Relaxed crystal structures

In5Se6 (C2/m), relaxed in r2SCAN+rVV10:
{"group": "C2/m", "cell": {"a": 6.948, "b": 12.022, "c": 7.031, "beta": 109.62}, "sites": [["In", "2a", 0, 0, 0], ["In", "4g", 0, 0.3284, 0], ["In", "4h", 0, 0.1651, 0.5], ["Se", "4i", 0.2538, 0, 0.7632], ["Se", "8j", 0.2486, 0.1659, 0.2425]]}

IrIn5 (Pmma), relaxed in r2SCAN+rVV10:
{"group": "Pmma", "cell": {"a": 8.829, "b": 4.148, "c": 7.345}, "sites": [["Ir", "2e", 0.25, 0, 0.1992], ["In", "2a", 0, 0, 0], ["In", "2e", 0.25, 0, 0.5717], ["In", "2f", 0.25, 0.5, 0.9102], ["In", "4j", 0.059, 0.5, 0.3143]]}

IrIn5 (I4/mcm), relaxed in r2SCAN+rVV10:
{"group": "I4/mcm", "cell": {"a": 7.087, "c": 10.628}, "sites": [["Ir", "4a", 0, 0, 0.25], ["In", "4c", 0, 0, 0], ["In", "16l", 0.1526, 0.6526, 0.1439]]}

PtIn5 (I4/mcm), no spin, relaxed in r2SCAN+rVV10:
{"group": "I4/mcm", "cell": {"a": 7.05, "c": 10.969}, "sites": [["Pt", "4a", 0, 0, 0.25], ["In", "4c", 0, 0, 0], ["In", "16l", 0.1502, 0.6502, 0.1422]]}

CaIn (I4/mmm), relaxed in r2SCAN+rVV10:
{"group": "I4/mmm", "cell": {"a": 7.322, "c": 8.291}, "sites": [["Ca", "4d", 0, 0.5, 0.25], ["Ca", "4e", 0, 0, 0.2077], ["In", "8h", 0.282, 0.282, 0]]}

LaNiRhIn (Pmma), relaxed in r2SCAN+rVV10:
{"group": "Pmma", "cell": {"a": 5.474, "b": 4.128, "c": 7.078}, "sites": [["La", "2e", 0.25, 0, 0.2601], ["Ni", "2e", 0.25, 0, 0.8738], ["Rh", "2b", 0, 0.5, 0], ["In", "2f", 0.25, 0.5, 0.6512]]}

ThNiIn (P-62m), relaxed in r2SCAN+rVV10:
{"group": "P-62m", "cell": {"a": 7.281, "c": 4.145}, "sites": [["Th", "3f", 0.4185, 0, 0], ["Ni", "1a", 0, 0, 0], ["Ni", "2d", "1/3", "2/3", 0.5], ["In", "3g", 0.7577, 0, 0.5]]}
